Relaxed structures: Pnma BaCu2Se2(101) on Pnma BiF3(100)

1 cell of BaCu2Se2(101) on 2 of BiF3(100), with [010] along [001]; the film is strained by +4.7% and −0.4% in the plane and −1.7% along its normal. The learned potential PET-MAD placed the film on the substrate, for up to three pairs of terminations. DFT then relaxed up to 6 Å on each side of the interface, with the rest of the substrate held and the rest of the film rigid, and the same atoms of each slab alone.

The interface (16 Ba, 24 Bi, 32 Cu, 72 F and 32 Se atoms), relaxed in r2SCAN+rVV10:
176
Lattice="4.3694 0 0 0 14.2922 0 0 0 61.44" pbc="T T F"
F 2.796 3.282 6.65
F 2.796 10.428 6.65
F 2.811 0.297 6.657
F 2.811 7.443 6.657
Bi 1.998 5.362 7.127
Bi 1.998 12.508 7.127
F 0.526 1.797 7.731
F 0.526 8.943 7.731
F 4.034 5.356 7.871
F 4.034 12.502 7.871
Bi 2.783 1.791 8.378
Bi 2.783 8.937 8.378
F 1.818 4.114 8.89
F 1.814 6.609 8.891
F 1.818 11.26 8.89
F 1.814 13.755 8.891
F 3.972 0.442 10.112
F 3.977 3.136 10.112
F 3.972 7.588 10.112
F 3.977 10.282 10.112
Bi 0.252 5.361 10.425
Bi 0.252 12.507 10.425
F 1.942 1.787 11.194
F 1.942 8.933 11.194
F 2.495 5.36 11.336
F 2.495 12.506 11.336
Bi 4.074 1.786 12.111
Bi 4.074 8.933 12.111
F 0.427 4.059 12.337
F 0.427 6.66 12.337
F 0.427 11.205 12.337
F 0.427 13.806 12.337
F 2.611 0.486 13.506
F 2.611 3.087 13.506
F 2.611 7.632 13.506
F 2.611 10.233 13.506
Bi 1.89 5.36 13.733
Bi 1.89 12.506 13.733
F 0.3 1.786 14.52
F 0.3 8.933 14.52
F 4.069 5.36 14.714
F 4.069 12.506 14.714
Bi 2.48 1.786 15.501
Bi 2.48 8.933 15.501
F 1.758 4.059 15.728
F 1.758 6.66 15.728
F 1.758 11.205 15.728
F 1.758 13.806 15.728
F 3.943 0.486 16.896
F 3.943 3.087 16.896
F 3.943 7.632 16.896
F 3.943 10.233 16.896
Bi 0.295 5.36 17.123
Bi 0.295 12.506 17.123
F 1.885 1.786 17.91
F 1.885 8.933 17.91
F 2.485 5.36 18.104
F 2.485 12.506 18.104
Bi 4.074 1.786 18.891
Bi 4.074 8.933 18.891
F 0.427 4.059 19.118
F 0.427 6.66 19.118
F 0.427 11.205 19.118
F 0.427 13.806 19.118
F 2.611 0.486 20.287
F 2.611 3.087 20.287
F 2.611 7.632 20.287
F 2.611 10.233 20.287
Bi 1.89 5.36 20.514
Bi 1.89 12.506 20.514
F 0.323 1.787 21.291
F 0.293 8.936 21.326
F 4.042 5.375 21.517
F 4.038 12.494 21.528
Bi 2.507 1.796 22.285
Bi 2.518 8.915 22.307
F 1.679 4.062 22.461
F 1.713 6.673 22.48
F 1.718 11.206 22.497
F 1.689 13.777 22.491
F 3.926 3.135 23.623
F 3.916 0.421 23.661
F 3.941 7.627 23.723
F 3.943 10.248 23.758
Bi 0.236 12.521 23.842
Bi 0.226 5.34 23.863
F 1.751 1.791 24.489
F 1.848 8.926 24.67
F 2.322 5.37 24.759
F 2.276 12.497 24.812
Bi 4.298 1.761 25.766
Bi 4.268 8.933 25.786
F 0.138 4.084 26.051
F 0.177 6.661 26.122
F 0.097 13.76 26.128
F 0.077 11.207 26.252
Ba 2.344 5.339 27.324
Ba 2.256 12.494 27.362
Se 1.927 1.853 27.669
Se 2.038 8.979 27.858
Cu 0.776 0.713 29.287
Cu 0.51 7.968 29.455
Se 0.201 5.621 29.687
Se 4.359 12.971 30.045
Cu 2.681 9.36 30.095
Cu 2.921 0.468 30.349
Se 2.41 2.602 31.103
Cu 0.213 3.788 31.388
Se 0.249 9.276 31.48
Ba 2.449 6.532 31.885
Cu 0.486 11.618 32.083
Cu 2.525 9.984 32.655
Ba 0.302 0.651 33.033
Cu 2.482 3.514 33.288
Se 2.486 12.269 33.433
Se 0.301 4.863 33.771
Se 2.486 8.32 34.545
Cu 0.304 7.115 34.742
Se 2.487 1.819 35.13
Ba 0.301 10.566 35.455
Cu 2.487 13.527 35.535
Cu 0.304 1.838 36.314
Ba 2.49 4.796 36.397
Se 0.303 13.545 36.718
Cu 2.49 8.251 37.113
Se 0.303 7.046 37.307
Se 2.486 10.507 38.076
Se 0.303 3.095 38.412
Cu 0.3 11.844 38.562
Ba 2.487 0.422 38.824
Cu 0.3 5.442 39.185
Cu 2.485 3.645 39.669
Ba 0.302 8.67 40.039
Cu 2.482 11.532 40.294
Se 2.486 5.995 40.439
Se 0.301 12.881 40.777
Se 2.486 2.046 41.551
Cu 0.304 0.84 41.748
Se 2.487 9.837 42.136
Ba 0.301 4.292 42.461
Cu 2.487 7.253 42.541
Cu 0.304 9.857 43.32
Ba 2.49 12.815 43.403
Se 0.303 7.271 43.724
Cu 2.49 1.977 44.119
Se 0.303 0.772 44.313
Se 2.486 4.233 45.082
Se 0.303 11.113 45.418
Cu 0.3 5.57 45.568
Ba 2.487 8.44 45.83
Cu 0.3 13.461 46.191
Cu 2.485 11.663 46.675
Ba 0.302 2.396 47.045
Cu 2.482 5.258 47.3
Se 2.486 14.014 47.445
Se 0.301 6.607 47.782
Se 2.486 10.064 48.556
Cu 0.304 8.859 48.754
Se 2.487 3.563 49.141
Cu 2.487 0.978 49.547
Ba 0.301 12.311 49.467
Ba 2.488 6.575 50.345
Cu 0.305 3.601 50.394
Se 0.303 1.006 50.732
Cu 2.489 9.938 51.077
Se 0.302 8.76 51.263
Se 2.484 12.131 52.097
Cu 0.308 13.611 52.489
Se 0.302 4.766 52.586
Ba 2.487 2.201 52.861
Cu 0.294 7.236 53.263
Cu 2.48 5.794 53.385
Ba 0.3 10.398 53.939
Cu 2.493 13.527 54.116
Se 2.484 7.921 54.406
Se 0.309 0.065 54.768

The strained slab of Pnma BaCu2Se2(101) alone (16 Ba, 32 Cu and 32 Se atoms), relaxed in r2SCAN+rVV10:
80
Lattice="4.3694 0 0 0 14.2922 0 0 0 40.96" pbc="T T F"
Se 2.475 0.295 6.807
Se 2.562 8.378 7.241
Cu 0.291 13.788 7.408
Ba 0.29 2.509 7.956
Cu 2.335 6.288 8.192
Cu 0.369 8.249 8.319
Ba 2.476 11.016 8.857
Se 0.219 5.446 9.009
Cu 2.47 0.199 9.319
Se 0.286 13.235 9.767
Se 2.467 2.436 10.455
Se 0.298 9.305 10.747
Cu 0.297 3.907 10.931
Ba 2.46 6.718 11.204
Cu 0.275 11.572 11.629
Cu 2.457 9.95 12.065
Ba 0.285 0.656 12.418
Cu 2.466 3.518 12.673
Se 2.469 12.274 12.818
Se 0.284 4.868 13.155
Se 2.47 8.324 13.929
Cu 0.287 7.119 14.127
Se 2.47 1.823 14.514
Ba 0.284 10.571 14.839
Cu 2.47 13.531 14.92
Cu 0.287 1.843 15.699
Ba 2.473 4.801 15.781
Se 0.287 13.549 16.103
Cu 2.473 8.256 16.497
Se 0.286 7.051 16.692
Se 2.47 10.511 17.46
Se 0.286 3.099 17.797
Cu 0.283 11.848 17.947
Ba 2.471 0.427 18.209
Cu 0.283 5.447 18.57
Cu 2.468 3.65 19.053
Ba 0.285 8.674 19.423
Cu 2.466 11.536 19.678
Se 2.469 6 19.823
Se 0.284 12.886 20.161
Se 2.47 2.05 20.935
Cu 0.287 0.845 21.133
Se 2.47 9.841 21.52
Ba 0.284 4.297 21.845
Cu 2.47 7.257 21.926
Cu 0.287 9.861 22.704
Ba 2.473 12.819 22.787
Se 0.287 7.275 23.109
Cu 2.473 1.982 23.503
Se 0.286 0.777 23.697
Se 2.47 4.237 24.466
Se 0.286 11.117 24.803
Cu 0.283 5.574 24.953
Ba 2.471 8.445 25.214
Cu 0.283 13.465 25.576
Cu 2.468 11.668 26.059
Ba 0.285 2.4 26.429
Cu 2.466 5.262 26.684
Se 2.469 14.018 26.829
Se 0.284 6.612 27.167
Se 2.47 10.069 27.941
Cu 0.287 8.863 28.138
Se 2.47 3.567 28.526
Cu 2.47 0.983 28.931
Ba 0.284 12.315 28.851
Ba 2.471 6.58 29.729
Cu 0.289 3.605 29.778
Se 0.287 1.01 30.116
Cu 2.472 9.943 30.461
Se 0.286 8.764 30.648
Se 2.467 12.136 31.481
Cu 0.292 13.616 31.873
Se 0.286 4.77 31.971
Ba 2.471 2.205 32.246
Cu 0.278 7.24 32.648
Cu 2.464 5.799 32.769
Ba 0.284 10.403 33.324
Cu 2.476 13.531 33.5
Se 2.467 7.925 33.79
Se 0.293 0.069 34.152

The interface (16 Ba, 24 Bi, 32 Cu, 72 F and 32 Se atoms), relaxed in r2SCAN+rVV10:
176
Lattice="4.3694 0 0 0 14.2922 0 0 0 61.44" pbc="T T F"
F 2.811 0.297 6.56
F 2.796 3.282 6.553
F 2.811 7.443 6.56
F 2.796 10.428 6.553
Bi 1.998 5.362 7.03
Bi 1.998 12.508 7.03
F 0.526 1.797 7.634
F 0.526 8.943 7.634
F 4.034 5.356 7.774
F 4.034 12.502 7.774
Bi 2.783 1.791 8.281
Bi 2.783 8.937 8.281
F 1.818 4.114 8.793
F 1.814 6.609 8.794
F 1.818 11.26 8.793
F 1.814 13.755 8.794
F 3.972 0.442 10.015
F 3.977 3.136 10.015
F 3.972 7.588 10.015
F 3.977 10.282 10.015
Bi 0.252 5.361 10.328
Bi 0.252 12.507 10.328
F 1.942 1.787 11.097
F 1.942 8.933 11.097
F 2.495 5.36 11.239
F 2.495 12.506 11.239
Bi 4.074 1.786 12.014
Bi 4.074 8.933 12.014
F 0.427 4.059 12.24
F 0.427 6.66 12.24
F 0.427 11.205 12.24
F 0.427 13.806 12.24
F 2.611 0.486 13.409
F 2.611 3.087 13.409
F 2.611 7.632 13.409
F 2.611 10.233 13.409
Bi 1.89 5.36 13.636
Bi 1.89 12.506 13.636
F 0.3 1.786 14.423
F 0.3 8.933 14.423
F 4.069 5.36 14.617
F 4.069 12.506 14.617
Bi 2.48 1.786 15.404
Bi 2.48 8.933 15.404
F 1.758 4.059 15.631
F 1.758 6.66 15.631
F 1.758 11.205 15.631
F 1.758 13.806 15.631
F 3.943 0.486 16.8
F 3.943 3.087 16.8
F 3.943 7.632 16.8
F 3.943 10.233 16.8
Bi 0.295 5.36 17.026
Bi 0.295 12.506 17.026
F 1.885 1.786 17.813
F 1.885 8.933 17.813
F 2.485 5.36 18.008
F 2.485 12.506 18.008
Bi 4.074 1.786 18.794
Bi 4.074 8.933 18.794
F 0.427 4.059 19.021
F 0.427 6.66 19.021
F 0.427 11.205 19.021
F 0.427 13.806 19.021
F 2.611 0.486 20.19
F 2.611 3.087 20.19
F 2.611 7.632 20.19
F 2.611 10.233 20.19
Bi 1.89 5.36 20.417
Bi 1.89 12.506 20.417
F 0.331 1.767 21.204
F 0.282 8.959 21.201
F 4.046 5.369 21.398
F 4.111 12.502 21.366
Bi 2.471 1.717 22.144
Bi 2.49 9.001 22.161
F 1.736 4.083 22.392
F 1.687 6.638 22.433
F 1.719 11.163 22.381
F 1.786 13.848 22.386
F 4.064 0.493 23.556
F 3.872 7.597 23.561
F 3.927 10.206 23.578
F 4.032 3.137 23.681
Bi 0.266 5.415 23.741
Bi 0.388 12.432 24.062
F 1.996 1.737 24.549
F 1.643 8.793 24.599
F 2.551 12.491 24.725
F 2.222 5.214 24.803
Bi 4.258 1.67 25.456
Bi 4.126 8.934 25.615
F 0.008 6.534 25.899
F 0.456 11.045 25.865
F 0.385 13.836 25.92
F 0.202 3.962 26.562
Ba 2.399 5.317 27.388
Se 2.48 1.465 27.742
Se 1.042 8.393 28.005
Cu 0.347 2.545 28.328
Cu 0.664 10.507 28.981
Cu 3.184 8.815 29.122
Ba 0.564 13.841 29.509
Se 2.845 11.353 29.79
Cu 2.725 2.629 29.852
Se 0.615 3.96 30.203
Cu 0.677 6.236 30.909
Se 2.865 7.273 30.958
Se 2.82 0.863 31.593
Cu 2.834 12.547 31.942
Ba 0.684 9.49 31.992
Cu 0.655 0.885 32.746
Ba 2.841 3.843 32.829
Se 0.654 12.592 33.151
Cu 2.841 7.298 33.545
Se 0.654 6.093 33.739
Se 2.837 9.554 34.508
Se 0.654 2.142 34.845
Cu 0.651 10.891 34.995
Ba 2.838 13.761 35.256
Cu 0.65 4.489 35.617
Cu 2.836 2.692 36.101
Ba 0.652 7.716 36.471
Cu 2.833 10.579 36.726
Se 2.836 5.042 36.871
Se 0.651 11.928 37.209
Se 2.837 1.093 37.983
Cu 0.655 14.179 38.18
Se 2.838 8.883 38.568
Ba 0.652 3.339 38.893
Cu 2.838 6.299 38.973
Cu 0.655 8.903 39.752
Ba 2.841 11.861 39.835
Se 0.654 6.317 40.157
Cu 2.841 1.024 40.551
Se 0.654 14.111 40.745
Se 2.837 3.28 41.514
Se 0.654 10.16 41.85
Cu 0.651 4.617 42
Ba 2.838 7.487 42.262
Cu 0.65 12.507 42.623
Cu 2.836 10.71 43.107
Ba 0.652 1.442 43.477
Cu 2.833 4.305 43.732
Se 2.836 13.06 43.877
Se 0.651 5.654 44.215
Se 2.837 9.111 44.989
Cu 0.655 7.905 45.186
Se 2.838 2.609 45.574
Ba 0.652 11.357 45.899
Cu 2.838 0.025 45.979
Cu 0.655 2.629 46.758
Ba 2.841 5.587 46.841
Se 0.654 0.043 47.162
Cu 2.841 9.042 47.556
Se 0.654 7.837 47.751
Se 2.837 11.298 48.52
Se 0.654 3.886 48.856
Cu 0.651 12.635 49.006
Ba 2.838 1.213 49.268
Cu 0.65 6.233 49.629
Cu 2.833 4.537 50.032
Ba 0.645 9.444 50.468
Cu 2.827 12.251 50.757
Se 2.84 6.828 50.929
Se 0.652 13.717 51.211
Se 2.843 2.904 51.935
Cu 0.658 1.657 52.33
Se 2.815 10.698 52.669
Ba 0.658 5.116 52.82
Cu 2.857 7.898 53.285
Cu 0.618 9.928 53.508
Ba 2.839 13.646 53.7
Cu 2.828 2.391 54.301
Se 0.673 7.782 54.386
Se 0.647 1.547 54.87

The strained slab of Pnma BaCu2Se2(101) alone (16 Ba, 32 Cu and 32 Se atoms), relaxed in r2SCAN+rVV10:
80
Lattice="4.3694 0 0 0 14.2922 0 0 0 40.96" pbc="T T F"
Se 2.838 1.798 6.772
Se 0.646 8.199 7.162
Cu 0.654 2.567 7.498
Ba 2.831 5.729 7.641
Cu 0.642 10.306 8.19
Cu 2.827 8.919 8.295
Ba 0.646 13.938 8.7
Cu 2.831 2.474 9.05
Se 2.831 11.372 8.975
Se 0.646 4.001 9.485
Se 2.831 7.366 10.311
Cu 0.647 6.194 10.489
Se 2.832 0.844 10.854
Ba 0.646 9.563 11.206
Cu 2.832 12.538 11.164
Cu 0.647 0.861 12.029
Ba 2.833 3.819 12.111
Se 0.646 12.567 12.433
Cu 2.833 7.274 12.827
Se 0.646 6.069 13.022
Se 2.829 9.53 13.79
Se 0.646 2.117 14.127
Cu 0.643 10.867 14.277
Ba 2.83 13.737 14.539
Cu 0.643 4.465 14.9
Cu 2.828 2.668 15.383
Ba 0.645 7.692 15.753
Cu 2.826 10.555 16.009
Se 2.829 5.018 16.154
Se 0.644 11.904 16.491
Se 2.829 1.069 17.265
Cu 0.647 14.155 17.463
Se 2.83 8.859 17.85
Ba 0.644 3.315 18.175
Cu 2.83 6.275 18.256
Cu 0.647 8.879 19.034
Ba 2.833 11.837 19.117
Se 0.646 6.293 19.439
Cu 2.833 1 19.833
Se 0.646 14.087 20.027
Se 2.829 3.255 20.796
Se 0.646 10.136 21.133
Cu 0.643 4.593 21.283
Ba 2.83 7.463 21.544
Cu 0.643 12.483 21.906
Cu 2.828 10.686 22.389
Ba 0.645 1.418 22.759
Cu 2.826 4.28 23.014
Se 2.829 13.036 23.159
Se 0.644 5.63 23.497
Se 2.829 9.087 24.271
Cu 0.647 7.881 24.468
Se 2.83 2.585 24.856
Ba 0.644 11.333 25.181
Cu 2.83 0.001 25.261
Cu 0.647 2.605 26.04
Ba 2.833 5.563 26.123
Se 0.646 0.019 26.445
Cu 2.833 9.018 26.839
Se 0.646 7.813 27.033
Se 2.829 11.274 27.802
Se 0.646 3.862 28.138
Cu 0.643 12.611 28.288
Ba 2.83 1.189 28.55
Cu 0.643 6.209 28.911
Cu 2.825 4.513 29.314
Ba 0.637 9.42 29.751
Cu 2.82 12.227 30.04
Se 2.832 6.804 30.211
Se 0.644 13.693 30.493
Se 2.835 2.879 31.217
Cu 0.65 1.633 31.613
Se 2.808 10.674 31.951
Ba 0.651 5.092 32.103
Cu 2.849 7.874 32.568
Cu 0.611 9.904 32.79
Ba 2.831 13.621 32.982
Cu 2.82 2.367 33.583
Se 0.666 7.758 33.669
Se 0.64 1.523 34.153
